Relaxed surfaces of Nb9VO25 (I-4)

Miller indices refer to the conventional cell with roughly a = 15.9 Å, c = 3.9 Å. A slab's termination, or an adsorbate's site, needn't be the most stable one. Unless it was free, the lattice is the bulk crystal's, which may come from another functional.

A (100) slab (27 Nb, 75 O and 3 V atoms), relaxed in r2SCAN+rVV10 with the first 43 atoms held:
105
Lattice="3.8136 0 0 0 15.7404 0 0 0 38.4379" pbc="T T F"
O 0.026 2.778 14.772
O 1.879 7.693 14.804
Nb 0.005 14.07 14.789
O 3.809 9.638 15.26
O 1.903 13.973 15.308
O 3.786 0.178 15.763
O 1.932 5.092 15.795
Nb 1.912 9.54 15.779
O 1.881 11.294 16.441
Nb 3.781 1.825 16.469
O 1.907 2.313 16.732
O 0 13.253 16.906
O 1.914 8.677 17.389
Nb 1.94 12.991 17.394
O 0.004 3.911 17.452
Nb 1.902 4.43 17.549
O 1.872 14.898 18.053
O 0.034 1.166 18.376
O 1.899 6.04 18.413
O 1.934 12.285 19.041
V 0.953 0 19.219
O 0 7.87 19.219
Nb 1.907 7.87 19.219
O 1.934 3.456 19.397
O 1.899 9.7 20.025
O 0.034 14.574 20.062
O 1.872 0.843 20.385
Nb 1.902 11.311 20.889
Nb 1.94 2.75 21.044
O 1.914 7.064 21.049
O 0.004 11.829 20.986
O 0 2.487 21.532
O 1.907 13.427 21.706
O 1.881 4.446 21.997
Nb 3.781 13.915 21.969
O 1.932 10.648 22.643
Nb 1.912 6.2 22.659
O 3.786 15.563 22.675
O 1.903 1.767 23.13
O 3.809 6.103 23.178
Nb 0.005 1.67 23.649
O 1.879 8.048 23.633
O 0.026 12.963 23.665
O 1.585 1.421 7.465
O 1.252 9.863 7.805
O 3.389 15.03 7.758
Nb 3.528 1.51 8.017
O 3.537 3.368 8.302
O 1.4 12.874 8.515
Nb 3.327 13.499 8.717
O 1.719 5.226 9.056
O 3.261 11.387 9.131
Nb 1.381 10.719 9.257
Nb 3.736 4.976 9.48
O 3.557 1.084 9.751
O 3.592 6.915 10.091
O 1.872 9.115 10.345
O 3.418 14.13 10.39
O 3.777 4.236 11.103
V 2.73 7.886 11.216
O 1.575 15.737 11.412
Nb 3.373 0.1 11.492
O 0.574 11.23 11.458
O 1.856 6.772 12.183
O 3.542 1.852 12.297
O 3.704 8.74 12.323
Nb 3.728 3.503 13.057
O 1.845 4.016 13.126
Nb 0.18 10.633 13.075
O 3.629 14.965 13.205
O 1.967 10.331 13.659
O 3.761 5.583 13.809
O 3.804 12.366 14.019
Nb 1.837 6.067 14.085
O 3.804 3.375 24.419
Nb 1.837 9.673 24.353
O 3.761 10.158 24.629
O 1.967 5.409 24.779
O 3.629 0.775 25.233
O 1.845 11.725 25.312
Nb 0.18 5.107 25.363
Nb 3.728 12.237 25.381
O 3.704 7 26.115
O 3.542 13.889 26.141
O 1.856 8.969 26.255
Nb 3.373 15.641 26.946
O 1.575 0.004 27.026
O 0.574 4.511 26.98
V 2.73 7.854 27.222
O 3.777 11.504 27.334
O 3.418 1.61 28.048
O 1.872 6.626 28.093
O 3.592 8.825 28.347
O 3.557 14.657 28.687
Nb 3.736 10.764 28.958
Nb 1.381 5.021 29.181
O 3.261 4.353 29.307
O 1.719 10.514 29.382
Nb 3.327 2.242 29.721
O 1.4 2.866 29.923
O 3.537 12.372 30.136
Nb 3.528 14.231 30.421
O 1.252 5.878 30.633
O 3.389 0.71 30.68
O 1.585 14.32 30.973
